Relaxed structures: Hg0.6875Cd0.3125Te/Cd0.8125Mg0.1875Te on CdTe(001)

Each layer is strained to the substrate's lattice, and an alloy is one quasirandom cell.

A superlattice of the two layers (Cd25Hg18Mg5Te48), relaxed in r2SCAN:
96
Lattice="9.232 0 0 0 9.232 0 0 0 39.1031" pbc="T T T"
Hg 4.618 4.623 0.812
Hg 9.231 4.622 0.81
Cd 4.616 9.226 0.815
Hg 9.229 9.227 0.804
Te 6.923 -0.001 2.448
Te 2.307 4.62 2.444
Te 2.306 9.229 2.441
Te 6.926 4.617 2.453
Hg 2.307 2.307 4.081
Hg 6.925 2.307 4.087
Hg 2.307 6.925 4.086
Hg 6.924 6.925 4.088
Te 0.002 2.308 5.724
Te 4.614 2.309 5.726
Te 0 6.925 5.725
Te 4.615 6.921 5.728
Hg 0 0.001 7.361
Hg 4.616 -0.001 7.363
Hg 0.001 4.616 7.36
Cd 4.617 4.614 7.362
Te 6.925 0.001 9.008
Te 2.313 4.62 8.999
Te 6.919 4.617 9.002
Te 2.308 9.228 9.003
Hg 2.31 2.308 10.636
Cd 6.924 2.311 10.633
Cd 2.309 6.922 10.639
Cd 6.923 6.923 10.636
Te 4.622 2.303 12.274
Te 9.23 2.308 12.269
Te 0 6.927 12.265
Te 4.616 6.931 12.269
Hg -0.001 0.001 13.915
Cd 4.613 0 13.912
Hg 0.001 4.617 13.908
Hg 4.616 4.617 13.91
Te 2.312 0.003 15.55
Te 6.917 0.002 15.548
Te 2.308 4.615 15.546
Te 6.925 4.617 15.545
Hg 2.312 2.311 17.191
Hg 6.918 2.31 17.186
Hg 2.313 6.923 17.184
Hg 6.919 6.924 17.184
Te 4.618 2.332 18.846
Te 9.228 2.309 18.826
Te -0.001 6.927 18.819
Te 4.616 6.897 18.84
Mg 4.622 4.616 20.439
Cd 4.625 9.229 20.436
Cd 9.225 0 20.451
Cd 9.221 4.619 20.451
Te 2.337 4.617 22.032
Te 6.889 4.651 22.059
Te 2.314 9.23 22.068
Te 6.92 9.207 22.093
Cd 2.317 2.317 23.682
Cd 6.914 2.322 23.674
Cd 2.32 6.914 23.691
Mg 6.919 6.919 23.682
Te 4.616 2.338 25.329
Te 9.23 2.312 25.297
Te 4.65 6.891 25.304
Te 9.206 6.921 25.273
Mg 4.614 4.623 26.921
Cd 9.23 4.623 26.927
Cd -0.001 9.225 26.918
Cd 4.618 9.224 26.911
Te 2.336 4.616 28.52
Te 6.892 4.615 28.522
Te 2.311 9.229 28.547
Te 6.922 9.231 28.552
Cd 2.315 2.315 30.172
Cd 6.915 2.316 30.171
Cd 2.316 6.914 30.171
Cd 6.914 6.914 30.171
Te 4.617 2.336 31.823
Te 9.229 2.312 31.794
Te 4.616 6.89 31.82
Te 9.231 6.919 31.789
Mg 4.622 4.614 33.425
Cd 9.224 4.617 33.433
Cd 4.624 9.228 33.413
Cd 9.224 9.23 33.417
Te 2.337 4.618 35.016
Te 6.892 4.648 35.041
Te 2.308 9.229 35.038
Te 6.924 9.201 35.064
Cd 6.92 2.316 36.647
Cd 2.312 2.315 36.655
Cd 2.316 6.917 36.668
Mg 6.924 6.917 36.66
Te 4.617 2.301 38.287
Te 9.231 2.312 38.273
Te 4.648 6.933 38.265
Te 9.21 6.921 38.252
